Relaxed surfaces of La15AgO24 (I4/m)

Miller indices refer to the conventional cell with roughly a = 11.9 Å, c = 9.6 Å. A slab's termination, or an adsorbate's site, needn't be the most stable one. Unless it was free, the lattice is the bulk crystal's, which may come from another functional.

A (111) slab (4 Ag, 60 La and 96 O atoms), relaxed in r2SCAN:
160
Lattice="15.2901 0 0 -5.977 14.0735 0 0 0 28.0829" pbc="T T F"
O 9.176 3.872 8.223
O 9.639 11.282 8.39
O 6.634 0.562 8.477
O -0.242 7.887 8.526
O 7.585 7.741 8.555
O 1.984 11.137 8.569
O 13.932 1.004 8.786
O 0.865 4.229 8.845
O 3.725 5.468 8.853
O -2.053 11.54 8.936
La 9.295 6.208 9.023
O 10.951 8.031 8.971
La -5.647 13.484 9.038
La 1.57 6.463 9.115
La 3.881 10.099 9.136
La 7.258 2.734 9.203
La -2.264 7.058 9.196
La 7.819 9.943 9.226
O 11.556 4.913 9.263
Ag 10.615 3.149 9.353
La -0.1 10.2 9.427
La 2.236 13.282 9.411
La -1.456 13.827 9.373
O 2.202 0.963 9.507
La -1.107 3.275 9.461
O 9.639 1.357 9.607
La 2.956 3.266 9.555
La 5.63 6.666 9.559
La -3.922 10.294 9.655
La 12.029 0 9.756
O 4.551 12.18 9.817
O 5.006 2.211 9.947
O 2.464 8.551 9.94
O 7.224 5.114 9.977
O 7.799 12.567 10.246
O 5.723 9.078 10.271
O 0.202 12.565 10.35
O -2.071 8.974 10.505
O 12.023 2.562 10.734
O -1.418 5.436 10.703
O 9.097 9.768 11.013
O -4.464 12.586 11.087
O 1.903 6.073 11.449
O 9.643 6.168 11.376
O 7.474 2.597 11.542
O -0.145 2.665 11.499
O 0.338 10.009 11.847
O 3.123 3.071 11.928
La 11.641 4.932 11.923
O 5.382 6.444 11.893
O 2.623 13.357 11.893
O 11.637 0.096 12.041
O -2.107 13.903 12.048
La 1.647 1.085 12.093
La 9.506 1.519 12.157
La 2.006 8.416 12.208
La 5.329 2 12.309
La 7.625 5.09 12.433
La 8.786 11.843 12.353
Ag -3 12.124 12.402
La -0.039 5.042 12.525
La 9.956 8.159 12.559
La 4.637 12.139 12.589
La 0.545 12.35 12.598
La 5.847 8.653 12.679
La 13.311 1.636 12.788
La -1.636 8.979 12.789
O 3.743 9.973 12.751
O -3.903 10.357 12.778
O 9.849 3.728 12.984
La 3.623 5.199 12.971
O 12.098 7.051 13.035
O 15.013 0.075 13.087
O 6.718 10.869 13.092
O 7.841 7.484 13.329
O 0.076 7.426 13.385
O 13.259 3.949 13.533
O 5.54 3.94 13.605
O 6.095 0.337 13.846
O -1.619 11.662 13.813
O 1.55 4.722 14.236
O 3.287 7.471 14.27
O 2.105 1.119 14.478
O 9.676 1.11 14.55
O 1.592 11.706 14.698
O 9.117 11.649 14.754
O 7.922 4.984 14.996
O 10.241 8.264 14.991
O 4.861 12.081 15.048
O 13.086 1.331 15.099
La -1.955 13.934 15.112
La 9.624 3.423 15.295
O 5.571 8.776 15.305
O -2.075 9.16 15.332
La 3.304 10.153 15.294
La -4.179 10.479 15.404
La 1.123 6.782 15.485
La -2.968 6.994 15.494
La 7.002 10.973 15.524
La 7.684 0.017 15.558
Ag 4.668 7.009 15.681
La 8.172 7.29 15.73
La -5.957 14.043 15.65
La 2.316 3.059 15.774
La 13.429 3.54 15.926
La -0.338 10.717 15.875
La 5.998 3.974 15.99
O 11.299 4.964 16.042
O 3.775 5.229 16.035
La 11.294 0.127 16.16
O 4.522 1.988 16.155
O -0.955 5.776 16.19
O 1.33 9.124 16.236
O -3.713 12.689 16.189
O 0.171 2.462 16.541
O 7.791 2.394 16.584
O -0.235 13.059 16.634
O 7.315 12.965 16.707
O 6.132 6.546 16.996
O 7.861 9.365 17.07
O 10.912 2.497 17.349
O 3.086 13.697 17.38
O 3.739 10.158 17.578
O 1.466 6.568 17.733
O 9.159 6.566 17.837
O -4.055 10.055 17.812
O 2.639 2.848 18.136
O -0.796 10.582 18.143
O -5.556 14.019 18.106
La 10.906 5.059 18.327
O -2.882 6.953 18.266
La 5.59 8.839 18.428
La 4.69 1.793 18.528
O 13.296 3.703 18.476
La -3.962 12.467 18.524
La 8.752 1.784 18.622
O 5.443 4.096 18.576
Ag 12.32 1.91 18.73
La 3.124 5.306 18.709
La -0.568 5.851 18.672
La 1.768 8.933 18.656
O 11.38 0.146 18.82
La 0.387 2.325 18.88
La -2.213 9.034 18.947
La 9.139 9.189 18.856
La 3.932 12.075 18.887
La 7.315 5.649 19.045
La 0.098 12.67 18.968
O 3.721 7.592 19.147
O 6.007 11.102 19.111
La 7.663 12.924 19.06
O 6.78 0.831 19.238
O -2.057 13.665 19.23
O 9.003 4.055 19.297
O -0.316 7.995 19.514
O 9.373 11.392 19.528
O 1.011 4.497 19.606
O 1.91 11.246 19.557
O 7.319 7.851 19.693
O 13.759 1.187 19.86

A (111) slab (4 Ag, 60 La and 96 O atoms), relaxed in r2SCAN with the first 68 atoms held:
160
Lattice="15.2901 0 0 -5.977 14.0735 0 0 0 28.5475" pbc="T T F"
O 4.898 12.056 12.043
O 13.123 1.315 12.114
O 7.916 4.999 12.115
O 10.19 8.315 12.159
O -2.039 9.142 12.273
La -1.981 13.982 12.269
La 9.629 3.433 12.421
O 5.521 8.826 12.39
La 3.314 10.229 12.395
La -4.101 10.528 12.425
La 7.041 10.953 12.497
La 1.193 6.775 12.551
La 0 0 12.692
La 7.645 0 12.692
La -2.989 7.037 12.692
Ag 4.657 7.037 12.692
La 8.12 7.299 12.834
La 2.272 3.121 12.888
La 13.414 3.545 12.96
La 5.999 3.844 12.989
O 3.792 5.247 12.994
La -0.316 10.64 12.964
La 11.294 0.091 13.115
O 11.352 4.932 13.111
O -0.877 5.759 13.226
O 4.415 2.018 13.342
O 1.397 9.075 13.27
O -3.81 12.758 13.271
O 0.162 2.423 13.621
O 7.776 2.35 13.607
O 7.255 12.905 13.77
O -0.334 12.961 13.757
O 7.747 9.381 14.146
O 5.966 6.653 14.169
O 10.992 2.361 14.378
O 3.235 13.707 14.401
O -3.975 10.127 14.791
O 3.726 10.183 14.777
O 1.507 6.591 14.926
O 9.182 6.664 14.94
O -2.747 6.997 15.206
O 2.545 3.255 15.322
O -0.499 10.33 15.277
O -5.706 14.013 15.278
O 5.606 4.083 15.436
La 5.665 8.923 15.432
O 13.167 3.767 15.553
La 10.959 5.17 15.558
La 3.544 5.469 15.588
La -3.993 12.448 15.584
La 8.839 1.716 15.714
La -0.604 5.893 15.66
La 4.657 1.978 15.855
Ag 12.302 1.978 15.855
La 1.668 9.014 15.855
La 9.313 9.014 15.855
La 0.475 2.239 15.997
La 7.329 5.581 16.127
La 3.94 12.135 16.051
La -0.208 12.56 16.123
O 11.437 0.188 16.157
La 7.667 12.859 16.153
La -2.328 9.106 16.279
O -2.27 13.946 16.274
O 6.768 0.7 16.389
O 9.042 4.016 16.433
O 3.835 7.699 16.434
O 6.083 11.032 16.505
O -1.734 5.677 8.19
O -4.422 12.938 8.423
O 2.036 6.3 8.648
O 7.444 2.816 8.686
O -0.062 2.576 8.823
O 9.571 6.257 8.838
O 0.235 10.08 8.974
O 11.427 0.343 9.091
O 3.35 2.905 9.065
O 2.604 13.217 9.132
La 11.686 5.169 9.214
O 5.596 6.369 9.226
La 1.708 1.201 9.269
La 9.293 1.443 9.337
La 5.421 1.961 9.349
La 0.026 4.903 9.267
La 1.902 8.44 9.251
La 9.015 11.956 9.502
O -2.003 13.885 9.489
La 7.614 5.045 9.624
Ag -3.009 12.177 9.58
La 4.706 12.235 9.645
La 0.559 12.311 9.685
La 13.302 1.659 9.8
La 9.905 8.227 9.798
O 3.767 10.022 9.817
O -4.115 10.43 9.807
La 3.622 5.119 9.907
La 5.684 8.508 9.919
La -1.618 8.994 9.924
O 6.824 10.908 9.895
O 9.943 3.565 10.137
O 8.914 14.057 10.218
O 11.99 7.258 10.262
O 0.138 7.667 10.547
O 13.27 3.936 10.598
O 7.783 7.797 10.581
O 5.59 3.806 10.69
O 6.211 0.386 10.945
O -1.637 11.558 10.963
O 3.362 7.518 11.222
O 1.55 4.718 11.258
O 2.013 1.115 11.642
O 9.601 1.04 11.661
O 1.523 11.699 11.74
O 9.146 11.633 11.768
O 9.459 11.389 16.807
O 1.835 11.455 16.779
O -0.345 7.899 16.905
O 7.357 7.974 16.887
O 13.596 1.497 17.326
O 0.118 4.297 17.29
O 10.747 8.628 17.603
O -2.672 11.53 17.584
O 3.688 5.079 17.949
O 11.368 5.208 17.857
O 9.175 1.217 17.966
O 1.53 1.348 18.001
O 4.968 1.756 18.286
O 2.067 9.031 18.329
O 7.015 5.449 18.41
La 3.286 0.02 18.624
La 11.274 0.506 18.628
La 13.337 3.895 18.641
La 7.054 0.788 18.75
La 3.657 7.355 18.748
O 4.157 12.18 18.652
O -0.194 12.658 18.741
O 7.215 13.066 18.73
La 9.344 3.97 18.924
La 10.422 10.777 18.863
La 6.275 10.853 18.903
Ag -1.3 10.911 18.968
La 1.966 11.132 19.045
O -2.306 9.202 19.058
La 11.537 7.054 19.199
La 7.665 7.572 19.211
La -0.234 0.575 19.296
O 11.362 2.645 19.322
La 5.272 3.846 19.334
La 1.642 4.111 19.281
La -0.04 7.813 19.278
O 8.377 9.87 19.415
O -1.682 6.11 19.482
O 5.531 8.671 19.456
O -4.544 13.008 19.573
O 7.387 2.757 19.709
O 1.73 6.438 19.725
O -0.368 2.715 19.9
O 9.514 6.199 19.862
O 0.113 10.15 20.124
O 3.402 3.338 20.358

A (101) slab (2 Ag, 30 La and 48 O atoms), relaxed in r2SCAN with the first 36 atoms held:
80
Lattice="9.6978 0 0 2.3559 9.4072 0 0 0 30.2736" pbc="T T F"
O 2.583 0.213 12.104
La 0 0 12.311
La 6.027 4.704 12.311
O 9.47 9.195 12.518
O 5.376 2.284 12.624
O 11.393 6.91 12.606
La 8.994 6.832 12.718
O 8.01 4.708 13.566
O 2.64 3.794 13.932
La 5.712 8.333 13.901
La 9.925 3.402 14.131
O 5.203 5.973 14.333
La 6.457 1.104 14.417
O 8.864 1.331 14.384
O 3.445 8.453 14.471
La 2.821 6.136 14.601
O 7.984 7.637 14.993
O 4.157 0.698 15.281
O 10.048 5.714 15.349
O 6.176 3.087 15.817
La 7.058 5.322 15.783
La 3.671 2.865 16.042
Ag 9.698 7.569 16.042
La 0.284 0.408 16.3
O 1.165 2.643 16.266
O 6.992 0.016 16.734
O 3.185 5.032 16.802
O 11.412 7.5 17.09
La 6.877 9.001 17.482
O 6.253 6.684 17.612
O 8.176 4.399 17.7
La 10.583 4.626 17.666
O 4.495 9.164 17.75
La 7.115 2.327 17.952
O 4.702 1.936 18.152
La 3.986 6.804 18.182
O 2.252 0.096 8.073
O 7.993 4.323 8.198
O 10.989 7.02 8.403
La 2.306 8.974 8.464
La 8.631 6.565 8.592
Ag 2.449 1.937 8.727
La 5.759 4.278 8.759
O 6.132 6.385 8.846
O 1.88 3.686 9.405
O 8.063 8.512 9.567
O 4.121 1.592 9.748
O 8.651 0.948 10.003
La 9.182 3.333 10.061
La 5.716 8.336 10.09
O 3.218 8.087 10.283
La 2.215 5.963 10.42
O 6.883 3.375 10.506
O 9.473 5.642 10.615
La 6.338 0.996 10.712
O 4.197 4.669 10.794
La 3.075 2.544 11.903
O 0.634 2.466 12.037
O 6.683 7.104 12.035
O 9.035 0.978 18.6
O 1.919 3.359 19.425
O 7.992 8.162 19.489
La 10.403 8.31 19.459
O 10.044 5.936 19.623
La 1.394 0.968 19.843
La 7.397 5.682 19.843
O 4.885 5.548 19.903
O 6.624 3.115 20.098
La 4.213 3.224 20.142
O 3.07 7.953 20.218
O 3.525 1.095 20.969
O 7.343 0.098 21.434
La 10.686 4.428 21.352
La 7.445 8.992 21.533
O 10.01 2.181 21.577
O 8.43 4.57 21.741
La 4.21 6.625 21.791
O 6.415 7.03 21.792
La 7.865 2.369 21.884
O 3.237 4.639 22.033

A (211) slab (3 Ag, 45 La and 72 O atoms), relaxed in r2SCAN with the first 60 atoms held:
120
Lattice="9.6978 0 0 2.63 15.0622 0 0 0 30.7166" pbc="T T F"
La 5.871 12.825 12.164
O 2.139 5.355 12.339
O 3.464 12.828 12.394
La 4.521 5.067 12.465
O 7.626 9.012 12.48
La 3.356 1.428 12.638
O 1.089 2.01 12.597
La 5.213 9.157 12.895
La 8.046 6.838 13.411
O 11.162 10.784 13.437
O 5.628 2.415 13.477
O 5.647 6.939 13.503
O 6.951 14.441 13.577
Ag 7.342 3.445 13.687
La 8.657 10.976 13.687
O 10.362 7.512 13.797
O 9.056 4.475 13.898
O 6.151 11.169 13.938
O 11.667 15.014 13.872
La 6.638 0.053 13.964
La 2.403 12.795 14.48
La 1.63 5.462 14.736
O 3.897 4.88 14.778
La 0.465 1.823 14.91
O 9.688 12.94 14.895
O 2.847 1.535 15.035
O 4.152 9.125 14.981
La 1.745 9.127 15.21
O 7.692 2.506 15.43
O 9.143 9.927 15.73
O 7.569 6.714 15.778
La 4.702 2.883 15.878
O 4.317 13.177 15.851
La 4.986 6.89 16.017
La 6.301 14.421 16.017
O 5.654 0.603 16.184
La 5.27 10.898 16.157
O 0.829 3.853 16.304
O 2.402 7.066 16.256
O 2.28 11.274 16.604
La 8.227 4.653 16.824
O 7.125 12.245 16.999
O 0.284 0.84 17.139
O 5.82 4.656 17.053
La 9.507 11.957 17.124
La 8.342 8.319 17.298
O 6.074 8.9 17.257
La 7.569 0.985 17.554
O 3.82 2.612 18.096
O 10.614 9.305 18.137
La 3.334 13.728 18.071
O 9.307 6.269 18.237
O 10.633 13.829 18.162
La 1.315 2.804 18.347
Ag 2.63 10.335 18.347
O 4.325 6.842 18.532
O 5.65 14.402 18.457
O 8.507 2.997 18.598
La 1.926 6.943 18.623
O 4.344 11.365 18.557
O 2.721 2.205 7.929
La 0.443 2.37 8.272
La 3.15 0.064 8.877
O 6.158 3.986 8.891
O 3.467 10.492 8.919
O 0.828 0.359 9.023
La 3.686 4.021 9.004
Ag 5.102 11.652 9.078
O 6.692 12.882 9.177
O 5.374 0.569 9.348
O 6.705 8.114 9.271
O 1.312 4.191 9.366
La 4.466 8.482 9.459
La 7.017 5.841 9.819
La 8.971 13.646 10.115
O 8.832 2.36 10.21
O 4.656 6.141 10.16
O 11.152 13.103 10.243
La 7.951 9.849 10.335
La 6.468 2.235 10.535
O 10.194 9.529 10.533
O 5.535 10.47 10.811
O 4.111 3.09 11.004
La 2.245 11.123 11.038
O 9.008 6.32 11.163
O 5.268 14.886 11.158
La 12.317 15.01 11.292
O 3.344 8.698 11.45
La 9.995 3.991 11.484
La 10.989 7.541 11.532
O 7.117 0.185 11.619
O 8.181 11.959 11.582
O 6.951 4.45 11.957
La 4.796 4.582 19.203
O 8.868 11.618 19.367
La 5.409 8.827 19.534
La 6.624 12.359 19.467
O 6.502 1.125 19.557
O 2.269 4.735 19.558
O 7.755 8.362 19.719
La 4.165 0.975 19.897
O 2.908 9.347 20.029
O 2.964 13.58 20.38
O 6.751 4.882 20.455
La 8.644 6.157 20.501
La 9.871 9.748 20.481
O 1.794 1.758 20.627
La 9.961 13.68 20.573
O 7.631 13.971 20.7
O 10.471 7.459 20.76
La 7.697 2.681 20.859
O 5.623 10.678 20.909
O 4.288 3.121 21.106
O 9.538 4.078 21.481
O 10.831 11.545 21.489
La 3.485 11.556 21.526
La 2.134 3.8 21.611
O 8.313 0.535 21.788
La 0.761 0.013 22.033
O 3.948 13.19 22.955

A (321) slab (4 Ag, 60 La and 96 O atoms), relaxed in r2SCAN with the first 60 atoms held:
160
Lattice="9.6978 0 0 -2.0819 22.4415 0 0 0 28.1594" pbc="T T F"
O 7.626 9.049 11.833
O 6.527 20.218 11.812
La 0.284 3.949 11.911
O 1.969 15.209 11.949
La -0.43 15.327 12.018
La 5.213 9.277 12.209
O 6.992 4.411 12.271
O 1.464 10.98 12.402
O 0.502 22.22 12.41
O 2.139 5.442 12.455
La 0 0 12.607
La 4.521 5.187 12.638
La -1.041 11.221 12.607
La 3.095 17.255 12.576
O 7.114 0.222 12.804
O 6.151 11.461 12.812
O 5.477 16.999 12.758
O 0.624 18.031 12.943
La 2.403 13.165 13.005
La 8.046 7.115 13.196
O 5.647 7.233 13.265
La 7.332 18.492 13.302
O 1.089 2.224 13.402
O 0.665 7.855 13.434
O -0.01 13.392 13.38
O 3.459 19.53 13.518
La 3.356 1.663 13.563
La 1.159 20.421 13.861
O -1.413 16.326 14.075
O -1.248 20.471 14.084
O 5.628 2.803 14.179
Ag 7.342 3.854 14.171
O 9.056 4.905 14.163
La 6.301 15.075 14.171
O 4.152 9.678 14.257
O 4.317 13.823 14.266
La 1.745 9.728 14.481
La 1.63 6.044 14.778
O -0.555 10.619 14.823
O 3.897 5.484 14.939
O 2.239 22.295 14.907
La 5.27 11.657 15.039
O 2.914 16.757 14.961
O 9.037 0.475 15.077
La 6.638 0.593 15.145
La 0.501 16.984 15.337
O 2.28 12.118 15.398
O 7.569 7.486 15.537
O 6.45 18.688 15.529
O 7.125 13.15 15.583
La 0.465 2.521 15.703
La 4.986 7.708 15.734
La 3.945 18.928 15.734
La -0.191 12.894 15.765
O 2.847 2.265 15.886
O 2.402 7.929 15.931
O 1.44 19.169 15.94
O 7.692 3.297 16.07
La 7.389 20.872 16.132
La 3.334 14.823 16.323
O 7.358 11.203 7.816
Ag 5.464 10.633 8.019
O 3.678 9.853 8.095
O 2.258 20.936 8.091
La 4.111 22.206 8.234
O 6.361 22.154 8.164
O 1.629 16.689 8.413
La -0.674 17.067 8.478
La -0.756 12.927 8.604
O 6.912 17.863 8.622
O 2.476 1.577 8.945
O 6.733 7.455 8.852
La 2.697 18.802 8.886
La 4.329 7.556 8.983
O 1.422 12.808 8.964
La 0.011 1.58 9.126
O 2.577 6.211 9.171
O -0.025 19.272 9.242
O 7.086 2.983 9.293
O 4.662 20.185 9.393
La 7.049 20.205 9.375
La 7.968 9.346 9.5
O 5.041 14.59 9.468
O -0.922 15.042 9.522
La 3.124 3.786 9.555
La 2.747 14.853 9.572
La 7.255 5.3 9.731
O 0.885 3.751 9.772
O 0.538 9.293 9.79
La 0.913 21.993 9.942
O 5.61 10.37 9.965
La 2.324 10.802 10.005
O -1.41 22.04 10.236
O 5.421 0.202 10.343
O 5.056 5.516 10.273
O 3.747 17.082 10.337
O 8.223 11.937 10.442
La 6.025 16.482 10.364
La 5.853 12.815 10.812
La 1.343 7.29 10.922
O 3.393 8.568 10.884
O 8.956 6.186 11.114
O 3.506 12.688 11.057
O -1.348 17.504 11.087
Ag 0.273 18.671 11.103
O 1.999 19.679 11.074
O 8.902 1.878 11.276
La 6.475 2.095 11.326
O 4.009 3.011 11.623
La 4.256 20.8 11.689
O 6.935 14.598 11.938
La 4.796 3.789 16.348
O 4.945 21.05 16.474
O 5.963 9.918 16.568
O 0.966 14.963 16.57
O 5.586 15.614 16.625
O 0.957 4.712 16.737
La 8.317 9.36 16.659
La 8.355 5.675 17.043
O 5.721 1.538 17.267
O 5.849 5.777 17.283
Ag 2.509 11.507 17.29
O -0.548 17.477 17.348
O 0.718 10.65 17.366
O 4.258 12.484 17.375
La 3.615 0.545 17.451
O -0.374 21.473 17.54
La 6.803 17.587 17.635
O -0.228 7.636 17.734
O -0.057 1.799 17.901
La 6.494 13.869 17.986
O -0.915 13.242 18.067
La 0.733 19.422 18.115
La 1.918 8.128 18.239
O 4.374 18.362 18.208
O 4.384 8.16 18.393
La 7.535 2.388 18.534
O 3.939 4.023 18.503
O 6.974 19.949 18.457
O 2.417 20.921 18.58
La 5.439 10.323 18.74
La 4.762 20.892 18.735
La 1.556 3.903 18.8
O 3.448 15.092 18.825
La 0.098 15.418 18.787
O 7.731 10.326 18.894
O 8.646 4.35 18.964
O 7.485 15.703 18.966
La 4.675 5.99 19.228
O 2.697 10.898 19.206
La 0.559 0.104 19.292
O 2.269 1.52 19.284
O 2.414 6.192 19.371
La -0.14 11.625 19.402
O 1.442 17.445 19.526
O 7.926 0.343 19.618
La 3.51 17.099 19.75
O 5.521 12.509 19.847
La 3.363 13.079 19.938
O 1.052 13.506 20.117
